Relaxed structures: Fd-3m PrPt2(111) on P-6m2 MoP(0001)

1 cell of PrPt2(111) on 3 of MoP(0001), with [1-10] along [1-100]; the film is strained by +1.8% and +1.8% in the plane and −1.5% along its normal. The learned potential PET-MAD placed the film on the substrate, for up to three pairs of terminations. DFT then relaxed up to 6 Å on each side of the interface, with the rest of the substrate held and the rest of the film rigid, and the same atoms of each slab alone.

The interface (12 Mo, 12 P, 6 Pr and 12 Pt atoms), relaxed in r2SCAN+rVV10:
42
Lattice="0 5.5932 0 -4.8438 -2.7966 0 0 0 38.4" pbc="T T F"
P -4.843 -0.935 6.942
P -3.228 1.862 6.942
P -1.614 4.659 6.942
Mo -3.23 -0.003 8.534
Mo -1.615 2.793 8.534
Mo 0 5.59 8.534
P -1.615 -0.932 10.121
P -3.229 1.864 10.121
P 0 1.864 10.121
Mo -3.229 0 11.717
Mo 0 0 11.717
Mo -1.615 2.797 11.717
P -4.841 -0.927 13.312
P -3.237 1.867 13.313
P -1.615 4.657 13.312
Mo -3.219 0.007 14.892
Mo -0.013 0.005 14.892
Mo -1.614 2.785 14.893
P -4.785 -0.867 16.547
P -3.311 1.879 16.535
P -1.587 4.58 16.55
Mo -3.031 0.045 18.024
Mo -0.114 0.15 18.02
Mo -1.685 2.597 18.023
Pr -0.009 3.747 20.295
Pt -1.624 0.936 20.422
Pr -3.232 -1.845 20.921
Pt -0.832 -0.442 22.782
Pt -3.209 0.953 22.781
Pt -0.809 2.31 22.773
Pr -3.235 -1.859 24.364
Pt -0.005 3.737 24.97
Pr -1.618 0.941 25.462
Pt -4.036 -0.455 27.143
Pt -4.037 2.34 27.14
Pt -1.617 3.738 27.142
Pr -1.618 0.944 28.84
Pt -3.232 -1.859 29.31
Pr -0.006 3.743 30.497
Pt -2.407 -0.423 31.449
Pt -0.035 0.946 31.451
Pt -2.406 2.314 31.456

The strained slab of Fd-3m PrPt2(111) alone (6 Pr and 12 Pt atoms), relaxed in r2SCAN+rVV10:
18
Lattice="0 5.5932 0 -4.8438 -2.7966 0 0 0 25.6" pbc="T T F"
Pr -4.837 0.931 7.13
Pt -1.618 0.908 7.613
Pr -3.215 -1.852 8.291
Pt -3.223 0.942 9.847
Pt -0.793 2.346 9.811
Pt -0.79 5.132 9.849
Pr -3.228 3.718 11.59
Pt -4.841 0.921 12.065
Pr -1.609 0.93 12.576
Pt -4.027 -0.467 14.258
Pt -4.027 2.329 14.254
Pt -1.607 3.727 14.256
Pr -1.609 0.933 15.954
Pt -3.222 3.723 16.425
Pr -4.84 0.935 17.611
Pt -2.397 -0.434 18.564
Pt -0.026 0.935 18.566
Pt -2.397 2.303 18.57

The interface (12 Mo, 12 P, 6 Pr and 12 Pt atoms), relaxed in r2SCAN+rVV10:
42
Lattice="0 5.5932 0 -4.8438 -2.7966 0 0 0 40.32" pbc="T T F"
P -4.843 -0.935 7.355
P -3.228 1.862 7.355
P -1.614 4.659 7.355
Mo -3.23 -0.003 8.946
Mo -1.615 2.793 8.946
Mo 0 5.59 8.946
P -1.615 -0.932 10.534
P -3.229 1.864 10.534
P 0 1.864 10.534
Mo -3.229 0 12.129
Mo 0 0 12.129
Mo -1.615 2.797 12.129
P -1.618 -0.93 13.726
P -3.233 1.866 13.726
P -0.003 1.866 13.727
Mo -3.217 -0.004 15.305
Mo -0.014 -0.008 15.306
Mo -1.621 2.813 15.305
P -3.233 1.867 16.934
P -0.002 1.867 16.895
P -1.616 -0.931 17.055
Mo -4.779 -2.72 18.424
Mo -3.328 0.026 18.425
Mo -1.592 2.7 18.421
Pt -4.825 -0.932 20.42
Pr -1.61 4.66 20.977
Pt -1.62 1.847 22.638
Pt -4.056 0.482 22.65
Pt -4.021 3.269 22.654
Pr -1.621 -0.933 24.271
Pt -3.225 1.858 24.828
Pr -0.002 1.865 25.32
Pt -2.415 0.469 27.019
Pt -4.84 1.866 27.018
Pt -2.416 3.265 27.016
Pr -4.843 -0.927 28.702
Pt -1.611 4.661 29.243
Pr -3.23 1.87 29.688
Pt -3.238 -0.925 31.463
Pt -0.781 0.483 31.46
Pt -0.792 3.246 31.459
Pr -3.229 1.879 32.933

The strained slab of Fd-3m PrPt2(111) alone (6 Pr and 12 Pt atoms), relaxed in r2SCAN+rVV10:
18
Lattice="0 5.5932 0 -4.8438 -2.7966 0 0 0 25.6" pbc="T T F"
Pt -0.016 1.868 6.608
Pr -1.604 -0.859 7.008
Pt -4.093 -2.328 8.793
Pt -4.011 0.448 8.78
Pt -1.616 1.927 8.792
Pr -1.629 -0.926 10.384
Pt -3.244 1.871 10.937
Pr -0.011 1.877 11.472
Pt -2.432 0.479 13.134
Pt -2.433 3.275 13.131
Pt -0.013 4.673 13.133
Pr -0.016 1.88 14.817
Pt -1.628 -0.922 15.358
Pr -3.247 1.88 15.803
Pt -3.255 -0.915 17.578
Pt -0.798 0.493 17.575
Pt -0.809 3.256 17.574
Pr -3.246 1.889 19.048

The interface (12 Mo, 12 P, 6 Pr and 12 Pt atoms), relaxed in r2SCAN+rVV10:
42
Lattice="0 5.5932 0 -4.8438 -2.7966 0 0 0 38.4" pbc="T T F"
Mo -4.842 -2.796 6.611
Mo -3.228 0.001 6.611
Mo -1.613 2.797 6.611
P -4.843 -0.93 8.038
P -1.614 -0.93 8.038
P -3.228 1.867 8.038
Mo -3.229 0 9.705
Mo 0 0 9.705
Mo -1.615 2.797 9.705
P -1.615 -0.932 11.284
P -3.229 1.864 11.284
P 0 1.864 11.284
Mo -3.227 -0.002 12.888
Mo -4.841 2.795 12.885
Mo -1.612 2.795 12.891
P -4.831 -0.939 14.473
P -1.613 -0.92 14.474
P -3.238 1.856 14.474
Mo -1.614 2.796 16.049
Mo -3.228 -0.001 16.07
Mo -4.843 2.795 16.075
P -3.166 1.895 17.651
P -0.062 1.906 17.652
P -1.621 4.59 17.651
Pt -3.229 -0.003 19.147
Pr 0 0.004 19.747
Pt -4.842 -0.008 21.42
Pt -2.428 1.399 21.422
Pt -2.415 4.193 21.418
Pr -0.003 5.585 23.049
Pt -1.613 2.796 23.592
Pr -3.228 0.001 24.068
Pt -0.802 1.406 25.78
Pt -3.227 2.803 25.779
Pt -0.803 4.201 25.777
Pr -3.23 0.01 27.463
Pt -4.842 -2.792 28.004
Pr -1.617 2.806 28.449
Pt -4.012 -1.377 30.221
Pt -1.625 0.011 30.224
Pt -4.023 1.386 30.22
Pr -1.616 2.816 31.694
